Relaxed structures: F-43m CdTe(110) on Fm-3m CdF2(110)

3 cells of CdTe(110) on 4 of CdF2(110), with [1-1-2] along [1-10]; the film is strained by −4.9% and −4.9% in the plane and +5.2% along its normal. The learned potential PET-MAD placed the film on the substrate, for up to three pairs of terminations. DFT then relaxed up to 6 Å on each side of the interface, with the rest of the substrate held and the rest of the film rigid, and the same atoms of each slab alone.

The interface (70 Cd, 80 F and 30 Te atoms), relaxed in r2SCAN+rVV10:
180
Lattice="7.6063 0 0 0 10.7569 0 0 0 56" pbc="T T F"
F 0.003 1.417 7.018
F 3.806 1.417 7.018
F 3.801 3.964 7.012
F 7.604 3.964 7.012
F 0.003 6.795 7.018
F 3.806 6.795 7.018
F 3.801 9.342 7.012
F 7.604 9.342 7.012
Cd 1.903 2.69 7.209
Cd 5.706 2.69 7.209
Cd 1.903 8.069 7.209
Cd 5.706 8.069 7.209
Cd 3.802 -0.001 8.859
Cd 7.606 -0.001 8.859
Cd 3.802 5.378 8.859
Cd 7.606 5.378 8.859
F 1.902 1.318 8.991
F 5.705 1.318 8.991
F 1.9 4.059 8.994
F 5.703 4.059 8.994
F 1.902 6.697 8.991
F 5.705 6.697 8.991
F 1.9 9.437 8.994
F 5.703 9.437 8.994
F 3.802 1.342 10.84
F 7.605 1.342 10.84
F 3.801 4.034 10.839
F 7.604 4.034 10.839
F 3.802 6.721 10.84
F 7.605 6.721 10.84
F 3.801 9.412 10.839
F 7.604 9.412 10.839
Cd 1.901 2.689 10.875
Cd 5.704 2.689 10.875
Cd 1.901 8.067 10.875
Cd 5.704 8.067 10.875
Cd 0 0 12.741
Cd 3.803 0 12.741
F 1.902 1.345 12.741
F 5.705 1.345 12.741
F 1.902 4.034 12.741
F 5.705 4.034 12.741
Cd 0 5.379 12.741
Cd 3.803 5.379 12.741
F 1.902 6.723 12.741
F 5.705 6.723 12.741
F 1.902 9.412 12.741
F 5.705 9.412 12.741
F 0 1.345 14.642
F 3.803 1.345 14.642
Cd 1.902 2.689 14.642
Cd 5.705 2.689 14.642
F 0 4.034 14.642
F 3.803 4.034 14.642
F 0 6.723 14.642
F 3.803 6.723 14.642
Cd 1.902 8.068 14.642
Cd 5.705 8.068 14.642
F 0 9.412 14.642
F 3.803 9.412 14.642
Cd 0 0 16.544
Cd 3.803 0 16.544
F 1.902 1.345 16.544
F 5.705 1.345 16.544
F 1.902 4.034 16.544
F 5.705 4.034 16.544
Cd 0 5.379 16.544
Cd 3.803 5.379 16.544
F 1.902 6.723 16.544
F 5.705 6.723 16.544
F 1.902 9.412 16.544
F 5.705 9.412 16.544
F 0 1.345 18.445
F 3.803 1.345 18.445
Cd 1.902 2.689 18.445
Cd 5.705 2.689 18.445
F 0 4.034 18.445
F 3.803 4.034 18.445
F 0 6.723 18.445
F 3.803 6.723 18.445
Cd 1.902 8.068 18.445
Cd 5.705 8.068 18.445
F 0 9.412 18.445
F 3.803 9.412 18.445
F 1.9 1.326 20.283
F 5.726 4.012 20.333
F 1.905 4.069 20.291
Cd 3.826 5.37 20.322
F 5.727 6.703 20.262
F 5.678 9.452 20.255
Cd 0.002 0.005 20.364
Cd 3.794 0.005 20.401
F 5.688 1.345 20.441
Cd 7.596 5.364 20.351
F 1.878 6.73 20.433
F 1.93 9.396 20.416
F 3.822 3.95 22.116
Cd 5.725 8.069 22.094
Cd 1.915 2.712 22.172
F 0.039 3.995 22.183
F 7.447 9.406 22.213
F 0.158 1.354 22.283
Cd 5.713 2.648 22.312
F 3.998 6.671 22.259
Cd 1.878 8.051 22.282
F 3.572 1.267 22.354
F 7.374 6.643 22.39
F 4.011 9.385 22.363
F 5.671 0.857 23.718
F 1.85 9.619 23.775
F 5.726 4.227 23.94
F 1.921 6.596 23.902
Cd 3.688 5.227 24.029
F 1.976 3.833 24.089
Cd 0.097 0.133 24.201
Cd 0.151 5.177 24.157
Cd 3.734 10.718 24.276
F 1.868 1.248 24.959
F 6.771 9.284 25.267
F 4.415 6.107 25.779
Te 5.449 2.169 26.656
Te 3.134 9.205 26.665
Te 0.371 5.759 26.856
Cd 0.418 8.526 26.899
Cd 2.857 1.215 27.122
Cd 5.388 4.856 27.286
Cd 6.37 1.454 29.179
Te 1.499 2.182 29.316
Cd 1.505 4.936 29.316
Cd 4.12 8.728 29.268
Te 6.793 9.439 29.265
Te 4.067 5.934 29.438
Cd 2.763 1.42 31.715
Te 5.415 2.233 31.714
Cd 5.298 5.006 31.715
Te 0.344 5.819 31.714
Cd 0.227 8.591 31.715
Te 2.879 9.405 31.714
Cd 6.566 1.42 34.142
Te 1.611 2.233 34.141
Cd 1.495 5.006 34.142
Te 4.147 5.819 34.141
Cd 4.03 8.591 34.142
Te 6.682 9.405 34.141
Cd 2.763 1.42 36.569
Te 5.415 2.233 36.568
Cd 5.298 5.006 36.569
Te 0.344 5.819 36.568
Cd 0.227 8.591 36.569
Te 2.879 9.405 36.568
Cd 6.566 1.42 38.997
Te 1.611 2.233 38.995
Cd 1.495 5.006 38.997
Te 4.147 5.819 38.995
Cd 4.03 8.591 38.997
Te 6.682 9.405 38.995
Cd 2.763 1.42 41.424
Te 5.415 2.233 41.423
Cd 5.298 5.006 41.424
Te 0.344 5.819 41.423
Cd 0.227 8.591 41.424
Te 2.879 9.405 41.423
Te 1.611 2.233 43.85
Te 4.147 5.819 43.85
Te 6.682 9.405 43.85
Cd 6.566 1.42 43.851
Cd 1.495 5.006 43.851
Cd 4.03 8.591 43.851
Te 5.344 2.282 46.194
Te 0.273 5.867 46.194
Te 2.808 9.453 46.194
Cd 2.667 1.487 46.381
Cd 5.202 5.072 46.381
Cd 0.131 8.658 46.381
Cd 6.967 1.146 48.086
Cd 1.897 4.731 48.086
Cd 4.432 8.317 48.086
Te 1.769 2.131 48.953
Te 4.305 5.716 48.953
Te 6.84 9.302 48.953

The strained slab of F-43m CdTe(110) alone (30 Cd and 30 Te atoms), relaxed in r2SCAN+rVV10:
60
Lattice="7.6063 0 0 0 10.7569 0 0 0 35.84" pbc="T T F"
Te 3.074 9.297 6.75
Te 5.607 2.128 6.75
Te 0.537 5.714 6.75
Cd 3.199 1.141 7.618
Cd 5.734 4.729 7.618
Cd 0.666 8.314 7.616
Cd 6.505 1.483 9.322
Cd 1.435 5.069 9.322
Cd 3.97 8.655 9.322
Te 1.576 2.277 9.51
Te 4.111 5.865 9.51
Te 6.646 9.45 9.51
Cd 2.796 1.418 11.853
Te 5.448 2.231 11.852
Cd 5.332 5.004 11.853
Te 0.377 5.817 11.852
Cd 0.261 8.589 11.853
Te 2.913 9.403 11.852
Cd 6.6 1.418 14.28
Te 1.645 2.231 14.279
Cd 1.529 5.004 14.28
Te 4.18 5.817 14.279
Cd 4.064 8.589 14.28
Te 6.716 9.403 14.279
Cd 2.796 1.418 16.707
Te 5.448 2.231 16.706
Cd 5.332 5.004 16.707
Te 0.377 5.817 16.706
Cd 0.261 8.589 16.707
Te 2.913 9.403 16.706
Cd 6.6 1.418 19.134
Te 1.645 2.231 19.133
Cd 1.529 5.004 19.134
Te 4.18 5.817 19.133
Cd 4.064 8.589 19.134
Te 6.716 9.403 19.133
Cd 2.796 1.418 21.561
Te 5.448 2.231 21.56
Cd 5.332 5.004 21.561
Te 0.377 5.817 21.56
Cd 0.261 8.589 21.561
Te 2.913 9.403 21.56
Cd 6.6 1.418 23.988
Te 1.645 2.231 23.987
Cd 1.529 5.004 23.988
Te 4.18 5.817 23.987
Cd 4.064 8.589 23.988
Te 6.716 9.403 23.987
Te 5.377 2.28 26.331
Te 0.307 5.865 26.331
Te 2.842 9.451 26.331
Cd 2.7 1.485 26.519
Cd 5.236 5.071 26.519
Cd 0.165 8.656 26.519
Cd 7.001 1.144 28.224
Cd 1.93 4.729 28.224
Cd 4.466 8.315 28.224
Te 1.803 2.129 29.09
Te 4.338 5.714 29.09
Te 6.874 9.3 29.09
